Relaxed structures: Mg0.375Zn0.625O/ZnO on GaN(0001)

Each layer is strained to the substrate's lattice, and an alloy is one quasirandom cell.

A superlattice of the two layers (Mg8O48Zn40), relaxed in r2SCAN:
96
Lattice="6.364 0 0 -3.182 5.5114 0 0 0 31.6501" pbc="T T T"
O -0.003 1.843 0.664
O 3.18 1.836 0.663
O -1.585 4.586 0.663
O 1.575 4.584 0.671
Zn 1.584 0.914 1.338
Zn 4.776 0.916 1.34
Mg -0.01 3.667 1.316
Zn 3.181 3.679 1.337
O 1.59 0.915 3.303
O 4.774 0.902 3.306
O 0.014 3.677 3.266
O 3.17 3.68 3.304
Zn 3.188 1.84 3.968
Zn -0.007 1.851 3.969
Zn -1.579 4.575 3.963
Mg 1.582 4.584 3.955
O 0.001 1.819 5.934
O 3.185 1.835 5.932
O -1.599 4.593 5.926
O 1.608 4.597 5.902
Mg 1.604 0.915 6.555
Mg 4.764 0.911 6.561
Zn 0.011 3.677 6.576
Mg 3.181 3.666 6.561
O 1.578 0.925 8.508
O 4.787 0.924 8.512
O 0.002 3.657 8.546
O 3.181 3.673 8.511
Mg 0.001 1.824 9.197
Zn 3.182 1.828 9.193
Zn -1.592 4.6 9.196
Zn 1.593 4.601 9.202
O -0.003 1.854 11.144
O 3.18 1.835 11.157
O -1.582 4.587 11.161
O 1.574 4.587 11.168
Zn 1.577 0.919 11.824
Zn 4.782 0.921 11.83
Mg -0.007 3.67 11.825
Zn 3.182 3.679 11.823
O 1.589 0.921 13.791
O 4.775 0.906 13.797
O 0.017 3.687 13.776
O 3.17 3.685 13.793
Zn 3.188 1.843 14.456
Zn -0.006 1.852 14.461
Zn -1.585 4.585 14.459
Mg 1.59 4.594 14.465
O -0.001 1.842 16.432
O 3.183 1.84 16.429
O -1.59 4.594 16.43
O 1.591 4.595 16.416
Zn 1.591 0.921 17.108
Zn 4.773 0.916 17.113
Zn 0.005 3.68 17.116
Zn 3.179 3.679 17.113
O 1.591 0.921 19.078
O 4.773 0.92 19.081
O 0 3.677 19.083
O 3.182 3.677 19.081
Zn 0 1.839 19.762
Zn 3.182 1.839 19.762
Zn -1.591 4.596 19.762
Zn 1.591 4.595 19.764
O 0 1.838 21.73
O 3.181 1.838 21.73
O -1.592 4.594 21.73
O 1.591 4.594 21.731
Zn 1.59 0.919 22.41
Zn 4.773 0.92 22.41
Zn -0.001 3.675 22.409
Zn 3.182 3.675 22.41
O 1.59 0.919 24.376
O 4.773 0.919 24.376
O -0.001 3.675 24.375
O 3.182 3.675 24.376
Zn 0 1.838 25.053
Zn 3.182 1.838 25.052
Zn -1.591 4.593 25.054
Zn 1.59 4.593 25.053
O -0.001 1.839 27.021
O 3.182 1.838 27.019
O -1.591 4.593 27.021
O 1.59 4.593 27.02
Zn 1.591 0.92 27.697
Zn 4.772 0.919 27.698
Zn 0 3.675 27.705
Zn 3.181 3.675 27.698
O 1.591 0.919 29.664
O 4.771 0.918 29.665
O -0.001 3.674 29.674
O 3.18 3.674 29.666
Zn -0.001 1.831 30.348
Zn 3.182 1.837 30.348
Zn -1.597 4.596 30.347
Zn 1.594 4.596 30.354
